Relaxed structures from a DFT study of Bi on N's site at the I1 stacking fault on (0001) in InN (P63mc)

They can include metastable forms and reference structures, such as a clean host or a free molecule. Learned potentials proposed many of the starting structures, and made any amorphous part.

A guest at one site (BiIn108N107), relaxed in r2SCAN:
216
Lattice="10.6427 -6.1446 0 0 12.2892 0 -1.7738 1.0241 25.7689" pbc="T T T"
Bi 1.772 3.072 2.019
N 5.32 -3.071 2.123
N 8.869 3.071 2.123
N 8.733 -3.091 2.155
N 3.629 -0.105 2.155
N 7.136 -0.024 2.158
N 5.455 3.054 2.155
N 7.053 6.121 2.158
N -0.051 6.269 2.155
N 3.598 6.271 2.155
N 1.773 9.265 2.158
N -0.085 12.181 2.155
In 5.401 -1.083 2.861
In 1.773 -0.973 2.855
In 8.912 -1.05 2.854
In 7.187 2.008 2.861
In 5.277 5.096 2.855
In 8.787 5.06 2.861
In 7.001 8.153 2.861
In -0.012 8.293 2.86
In 3.559 8.294 2.861
In 10.277 -4.307 3.026
In 3.911 1.84 3.027
In 1.774 5.541 3.027
N 1.773 -1.018 5.034
N 5.333 -1.033 5.036
N 8.874 -1.027 5.033
N 7.109 2.042 5.036
N 5.316 5.118 5.034
N 8.857 5.111 5.036
N -0.002 8.208 5.036
N 3.55 8.208 5.036
N 7.081 8.187 5.036
N -0.068 2.009 5.153
N 3.615 2.01 5.153
N 1.774 5.198 5.153
In 1.773 3.072 5.645
In 5.321 -3.072 5.749
In 7.098 -0.002 5.731
In 8.869 3.072 5.749
In 7.092 6.143 5.731
In 1.774 9.22 5.731
In 8.825 -3.054 5.78
In 3.554 -0.047 5.78
In 5.365 3.09 5.781
In -0.038 6.174 5.78
In 3.585 6.174 5.78
In -0.007 12.242 5.78
N 1.773 3.073 7.841
N 5.322 -3.072 7.912
N 8.854 -3.064 7.936
N 3.548 -0.018 7.936
N 7.095 0 7.9
N 5.337 3.081 7.936
N 8.869 3.072 7.912
N 7.097 6.146 7.9
N -0.015 6.153 7.936
N 3.562 6.154 7.936
N 1.774 9.215 7.9
N -0.001 12.272 7.936
In 5.331 -1.026 8.607
In 8.86 -1.018 8.617
In 7.102 2.041 8.607
In 0.008 2.053 8.564
In 3.539 2.053 8.562
In 1.774 5.111 8.563
In 5.331 5.127 8.616
In 8.86 5.118 8.607
In 0.002 8.201 8.607
In 3.546 8.202 8.607
In 7.089 8.187 8.608
In 1.773 11.254 8.616
N 0.003 2.05 10.737
N 3.543 2.051 10.735
N 1.774 5.118 10.737
N 5.326 -1.023 10.768
N 8.867 -1.023 10.776
N 7.097 2.044 10.768
N 5.323 5.123 10.774
N 8.866 5.119 10.769
N 0.002 8.196 10.768
N 3.547 8.197 10.768
N 7.094 8.19 10.769
N 1.773 11.262 10.774
In 8.874 -3.076 11.444
In -0.002 0.007 11.443
In 3.548 0.007 11.439
In 1.773 3.073 11.436
In 5.316 3.069 11.439
In 0.006 6.142 11.444
In 3.541 6.143 11.443
In 5.323 -3.071 11.455
In 7.097 -0.001 11.465
In 8.869 3.071 11.455
In 7.096 6.145 11.461
In 1.774 9.217 11.461
N 5.323 -3.07 13.622
N 8.872 -3.073 13.617
N -0.001 0.005 13.616
N 3.546 0.004 13.61
N 7.098 -0.001 13.632
N 1.772 3.074 13.61
N 5.318 3.072 13.61
N 8.868 3.07 13.622
N 0.003 6.143 13.617
N 3.543 6.143 13.616
N 7.096 6.145 13.627
N 1.774 9.216 13.627
In 8.869 -5.118 14.314
In 7.099 -2.053 14.314
In 3.548 -2.043 14.305
In 1.775 1.027 14.307
In 5.319 1.026 14.303
In 8.875 1.023 14.314
In 0.001 4.096 14.312
In 3.545 4.094 14.307
In 7.091 4.093 14.305
In 1.772 7.168 14.314
In 5.318 7.168 14.302
In -0.001 10.244 14.302
N 8.866 -5.118 16.48
N 7.096 -2.053 16.48
N 3.547 -2.046 16.466
N 1.776 1.027 16.474
N 5.319 1.026 16.463
N 8.873 1.025 16.48
N 0 4.096 16.48
N 3.546 4.093 16.474
N 7.094 4.096 16.466
N 1.77 7.17 16.48
N 5.321 7.17 16.462
N -0.001 10.241 16.462
In 7.09 0.003 17.143
In 3.552 6.146 17.145
In 0.001 12.285 17.145
In 8.871 -3.072 17.171
In 3.553 -0.001 17.154
In 1.773 3.073 17.168
In 5.325 3.069 17.154
In 8.869 3.08 17.153
In 0 6.143 17.171
In 7.088 6.142 17.152
In 1.773 9.225 17.152
In 5.315 9.213 17.153
N 8.867 -3.073 19.344
N 3.559 -0.006 19.316
N 7.083 0.007 19.302
N 1.776 3.072 19.342
N 5.333 3.066 19.316
N 8.869 3.087 19.316
N 0 6.147 19.345
N 7.082 6.138 19.315
N 3.558 6.151 19.303
N 1.773 9.232 19.315
N 5.309 9.21 19.315
N 0 12.277 19.303
In 3.547 -2.048 20.021
In 7.072 -2.036 19.981
In 1.775 1 19.982
In 5.32 1.025 20.022
In 8.847 1.038 19.981
In 0 4.096 20.029
In 3.569 4.108 19.982
In 7.095 4.097 20.021
In 8.867 7.143 19.981
In 1.795 7.183 19.981
In 5.322 7.17 20.022
In 0 10.24 20.022
N 7.049 -2.026 22.138
N 1.777 0.975 22.139
N 8.827 1.053 22.138
N 3.592 4.118 22.139
N 8.864 7.119 22.138
N 1.815 7.198 22.138
N 3.547 -2.048 22.187
N 5.322 1.024 22.189
N 0 4.097 22.235
N 7.095 4.097 22.187
N 5.32 7.169 22.189
N -0.001 10.242 22.189
In 8.789 -3.117 22.738
In 1.852 3.028 22.74
In 0 6.236 22.738
In -0.001 0.003 22.887
In 3.555 -0.005 22.885
In 7.097 -0.001 22.886
In 5.33 3.069 22.885
In 8.867 3.082 22.884
In 3.545 6.144 22.886
In 7.087 6.139 22.885
In 1.775 9.227 22.885
In 5.312 9.214 22.884
N 8.783 -3.121 24.886
N 1.857 3.024 24.888
N -0.001 6.243 24.886
N -0.001 0.026 25.062
N 3.558 0.002 25.051
N 7.117 -0.012 25.062
N 5.325 3.062 25.051
N 8.875 3.082 25.05
In -0.002 4.097 25.102
N 3.525 6.132 25.062
N 7.083 6.146 25.05
N 1.767 9.227 25.051
N 5.316 9.207 25.05
In 8.854 -5.102 25.749
In 7.103 -2.069 25.749
In 3.547 -2.048 25.731
In 1.787 1.043 25.749
In 3.538 4.076 25.749
In 7.094 4.096 25.731
In -1.751 7.172 25.748
In 1.75 7.172 25.749
In 5.337 1.015 25.751
In 5.304 7.159 25.752
In -0.001 10.261 25.752

A guest at one site (BiIn108N107), relaxed in r2SCAN:
216
Lattice="10.6427 -6.1446 0 0 12.2892 0 -1.7738 1.0241 25.7689" pbc="T T T"
In 8.775 -3.032 0.001
In 10.561 0.059 0.001
In 8.961 3.112 0.001
In 7.176 6.205 0.001
In 1.761 9.116 0.001
In 5.332 9.117 0.001
In 3.545 -0.421 0.168
In 1.409 3.281 0.167
In 5.684 3.282 0.167
N 8.855 -3.067 2.177
N 0.005 0.003 2.175
N 7.089 0.003 2.175
N 8.883 3.078 2.177
N 3.547 6.138 2.174
N -0.012 6.153 2.177
N 7.107 6.154 2.177
N 1.771 9.201 2.177
N 5.323 9.201 2.177
N 3.547 -0.078 2.294
N 1.706 3.11 2.293
N 5.388 3.111 2.294
In 3.547 2.048 2.785
In 7.095 -4.097 2.889
In 5.358 -1.054 2.921
In 8.866 -1.023 2.872
In -0.044 2.03 2.921
In 7.139 2.03 2.921
In 8.872 5.122 2.872
In 1.767 5.167 2.92
In 5.328 5.167 2.921
In 0 8.192 2.889
In 3.547 8.189 2.872
In 1.736 11.235 2.922
N 8.87 -1.025 5.041
N 3.547 2.048 4.981
N 8.868 5.12 5.041
N 3.547 8.194 5.041
N 7.095 -4.097 5.053
N 5.336 -1.034 5.077
N -0.015 2.04 5.076
N 7.11 2.04 5.077
N 1.773 5.137 5.076
N 5.322 5.138 5.077
N 0 8.192 5.052
N 1.759 11.255 5.077
In 8.863 -3.066 5.748
In 3.547 0.009 5.703
In 1.781 3.067 5.705
In 5.313 3.067 5.703
In 8.876 3.079 5.747
In -0.009 6.146 5.748
In 7.104 6.147 5.748
In 1.776 9.207 5.748
In 5.319 9.207 5.748
In 7.105 -0.006 5.757
In 3.547 6.155 5.756
In -0.01 12.284 5.757
N 8.868 -3.07 7.909
N -0.002 0 7.915
N 3.547 0.005 7.877
N 7.098 -0.002 7.916
N 1.776 3.07 7.879
N 5.317 3.07 7.876
N 8.872 3.075 7.909
N -0.003 6.144 7.909
N 3.546 6.146 7.915
N 7.099 6.145 7.91
N 1.775 9.212 7.91
N 5.32 9.212 7.909
In 7.096 -4.096 8.594
In 1.78 -1.021 8.577
In 5.314 -1.022 8.578
In 8.87 -1.025 8.598
In 3.547 2.048 8.577
In 0.005 2.053 8.583
In 7.089 2.053 8.577
In 1.772 5.113 8.583
In 5.322 5.113 8.577
In 8.871 5.121 8.598
In 0 8.191 8.594
In 3.548 8.191 8.598
N 1.776 -1.023 10.743
N 5.316 -1.023 10.743
N 3.547 2.049 10.744
N 7.091 2.052 10.743
N 5.321 5.117 10.742
N 7.098 -4.095 10.755
N 8.87 -1.025 10.758
N 0.003 2.05 10.75
N 1.773 5.117 10.75
N 8.872 5.121 10.758
N -0.001 8.189 10.755
N 3.548 8.19 10.758
In 5.322 -3.069 11.434
In 8.872 -3.072 11.443
In 0.005 0.001 11.437
In 3.545 0.001 11.438
In 7.092 0.001 11.425
In 1.775 3.071 11.444
In 5.319 3.073 11.438
In 8.866 3.07 11.434
In 0.001 6.141 11.443
In 3.549 6.139 11.437
In 7.092 6.143 11.431
In 1.773 9.22 11.431
N 5.321 -3.071 13.602
N 8.87 -3.07 13.615
N 0.004 -0.002 13.611
N 3.544 -0.001 13.61
N 7.095 -0.001 13.593
N 1.774 3.071 13.617
N 5.32 3.075 13.61
N 8.867 3.071 13.602
N -0.002 6.142 13.615
N 3.551 6.141 13.611
N 7.092 6.143 13.597
N 1.773 9.22 13.597
In 7.09 -2.043 14.294
In 1.773 1.024 14.31
In 5.325 1.021 14.285
In 8.862 1.025 14.294
In 0.001 4.095 14.311
In 3.547 4.096 14.31
In 7.099 4.099 14.295
In 1.775 7.174 14.285
In 5.326 7.172 14.294
In 8.864 7.164 14.285
In -0.001 10.234 14.294
In 3.546 10.235 14.295
N 5.332 1.017 16.443
N 1.774 7.182 16.444
N 8.857 7.161 16.444
N 7.083 -2.041 16.456
N 1.773 1.021 16.484
N 8.856 1.03 16.456
N -0.002 4.097 16.485
N 3.549 4.097 16.484
N 7.106 4.103 16.456
N 5.333 7.175 16.456
N 0 10.226 16.456
N 3.546 10.227 16.456
In 8.846 -3.084 17.121
In 3.568 -0.014 17.122
In 5.343 3.06 17.122
In -0.002 6.17 17.121
In 3.549 6.17 17.122
In -0.022 12.275 17.122
In 5.321 -3.072 17.162
In 7.096 -0.001 17.164
In 1.774 3.072 17.17
In 8.868 3.072 17.162
In 7.093 6.143 17.163
In 1.773 9.218 17.163
N 5.321 -3.072 19.328
N 8.823 -3.094 19.278
N 3.589 -0.028 19.279
N 7.094 0 19.33
N 5.366 3.05 19.279
N 8.868 3.072 19.327
N 7.095 6.145 19.33
N -0.004 6.195 19.279
N 3.551 6.195 19.279
N 1.773 9.216 19.33
N -0.042 12.261 19.279
N 1.773 3.072 19.376
In 1.773 0.933 19.88
In -0.079 4.142 19.879
In 3.626 4.142 19.879
In 8.87 -5.12 20.027
In 7.086 -2.045 20.025
In 5.319 1.025 20.028
In 8.861 1.03 20.025
In 7.104 4.1 20.025
In 1.773 7.166 20.027
In 5.328 7.175 20.025
In -0.002 10.231 20.025
In 3.548 10.231 20.025
N 1.773 0.926 22.028
N -0.086 4.145 22.027
N 3.632 4.145 22.027
N 8.89 -5.108 22.203
N 7.09 -2.038 22.191
N 5.298 1.037 22.203
N 8.857 1.023 22.191
In 1.773 3.073 22.242
N 7.099 4.106 22.191
N 1.773 7.143 22.203
N 5.332 7.167 22.191
N 0.006 10.231 22.191
N 3.54 10.232 22.192
In 5.321 -3.072 22.872
In 8.877 -3.051 22.889
In 0.022 -0.003 22.89
In 3.524 -0.003 22.89
In 7.078 0.009 22.892
In 5.311 3.094 22.89
In 8.868 3.072 22.872
In -0.014 6.126 22.889
In 3.561 6.126 22.89
In 7.111 6.154 22.892
In 1.773 9.197 22.892
Bi 1.774 3.072 24.928
N 5.32 -3.072 25.033
N 8.869 3.071 25.033
N 8.733 -3.054 25.064
N 3.597 -0.125 25.065
N 7.053 0.024 25.068
N 5.456 3.091 25.065
N -0.083 6.25 25.064
N 7.136 6.168 25.068
N 3.631 6.252 25.065
N 1.773 9.168 25.068
N -0.052 12.163 25.064
In -1.731 1.049 25.764
In 5.277 1.049 25.764
In 1.773 7.117 25.764
